Relaxed structures: β-Ga2O3/β-Al0.5In0.5GaO3 on β-Al0.25Ga1.75O3(010)

Each layer is strained to the substrate's lattice, and an alloy is one ordered cell. In a superlattice, the layers' middles were held while the interfaces relaxed.

A superlattice of the two layers (Al7Ga42In7O84), relaxed in r2SCAN:
140
Lattice="5.785 0 0 -2.9179 11.8439 0 0 0 21.6749" pbc="T T T"
O 0.045 5.884 0.035
O 2.818 6.095 0.036
Ga 4.326 1.007 0.072
O 0.156 1.876 0.107
O 2.687 1.889 0.092
O 0.141 9.851 0.073
O 2.681 9.964 0.11
Ga -1.468 10.787 0.071
O -1.317 7.964 1.433
Ga 2.878 7.122 1.544
O 1.34 8.119 1.51
O 4.304 0.006 1.606
Al 1.314 1.793 1.626
O 1.489 3.722 1.577
O 4.306 3.872 1.574
Ga 0.032 4.839 1.561
Al 1.527 10.031 1.617
O -1.457 11.809 1.597
O 2.669 1.87 3.148
In 2.946 4.019 3.135
O 2.856 6.148 3.127
In -0.088 7.85 3.114
O 0.192 9.978 3.149
Ga 4.322 1.014 3.153
O 0.186 1.823 3.164
O 0.089 5.75 3.168
O 2.681 9.981 3.154
Ga -1.47 10.83 3.155
O 4.326 0.048 4.718
Al 1.295 1.757 4.718
O 1.477 3.678 4.718
O 4.273 3.826 4.718
Ga 0.007 4.766 4.718
Ga 2.86 7.078 4.718
O -1.406 8.018 4.718
O 1.39 8.166 4.718
Al 1.572 10.086 4.718
O -1.459 11.796 4.718
Ga 4.328 1.006 6.291
O 0.189 1.822 6.291
O 2.667 1.848 6.291
In 2.936 3.978 6.291
O 0.057 5.74 6.291
O 2.81 6.104 6.291
In -0.069 7.866 6.291
O 0.2 9.995 6.291
O 2.678 10.021 6.291
Ga -1.46 10.838 6.291
Al 1.313 1.777 7.838
Al 1.561 10.059 7.846
O 4.317 0.024 7.853
O 1.495 3.691 7.872
O 4.263 3.835 7.876
Ga 0.011 4.754 7.857
Ga 2.86 7.092 7.858
O -1.401 8.031 7.88
O 1.372 8.156 7.874
O -1.461 11.801 7.864
Ga 4.319 0.996 9.408
O 0.151 1.872 9.363
O 2.685 1.887 9.383
O 0.037 5.713 9.429
O 2.826 6.139 9.432
O 0.187 9.959 9.443
O 2.67 9.982 9.419
Ga -1.473 10.809 9.41
In 2.965 4.025 9.483
In -0.094 7.821 9.484
O 4.307 0.025 10.978
Ga 1.299 1.821 10.951
Ga -0.004 4.822 11.049
Ga 2.859 7.045 11.048
Al 1.522 10.026 10.954
O -1.438 11.78 10.976
O 1.534 3.807 11.086
O 4.225 3.908 11.147
O -1.354 7.933 11.146
O 1.345 8.094 11.074
Ga 4.319 1.043 12.507
O 0.146 1.905 12.514
O 2.74 2.018 12.54
O 0.049 5.912 12.529
O 2.819 5.948 12.525
O 0.135 9.836 12.491
O 2.673 9.958 12.458
Ga -1.475 10.767 12.505
Ga 2.959 3.998 12.587
Ga -0.087 7.856 12.582
Ga 1.343 1.855 14.042
Ga -0.005 4.865 14.05
Ga 1.529 9.985 14.033
O -1.437 11.779 14.046
O 4.29 0.05 14.057
O 1.567 3.864 14.062
O 4.182 3.978 14.079
Ga 2.877 6.983 14.051
O -1.315 7.885 14.075
O 1.303 7.987 14.055
Ga 4.333 1.07 15.581
O 0.151 1.952 15.581
O 2.751 2.05 15.581
Ga 2.974 4.039 15.581
O 0.032 5.878 15.581
O 2.836 5.966 15.581
Ga -0.107 7.805 15.581
O 0.116 9.794 15.581
O 2.717 9.892 15.581
Ga -1.466 10.774 15.581
O 4.295 0.044 17.104
Ga 1.352 1.883 17.104
O 1.575 3.872 17.104
O 4.175 3.97 17.104
Ga -0.007 4.852 17.104
Ga 2.874 6.992 17.104
O -1.308 7.874 17.104
O 1.292 7.972 17.104
Ga 1.515 9.961 17.104
O -1.427 11.8 17.104
Ga 4.319 1.065 18.635
O 0.155 1.906 18.635
O 2.74 2.037 18.635
Ga 2.963 4.026 18.592
O 0.059 5.918 18.61
O 2.842 5.979 18.648
Ga -0.099 7.84 18.612
O 0.12 9.808 18.629
O 2.711 9.89 18.649
Ga -1.471 10.776 18.634
O 4.26 3.94 20.013
O 1.526 3.831 20.076
Ga 0.013 4.902 20.131
Ga 2.888 7.053 20.146
O -1.284 7.906 20.142
O 4.295 0.056 20.172
Ga 1.299 1.826 20.193
O 1.298 8.015 20.17
Ga 1.531 9.999 20.203
O -1.446 11.762 20.179
In 2.984 4.012 21.658
Ga -0.075 7.864 21.652
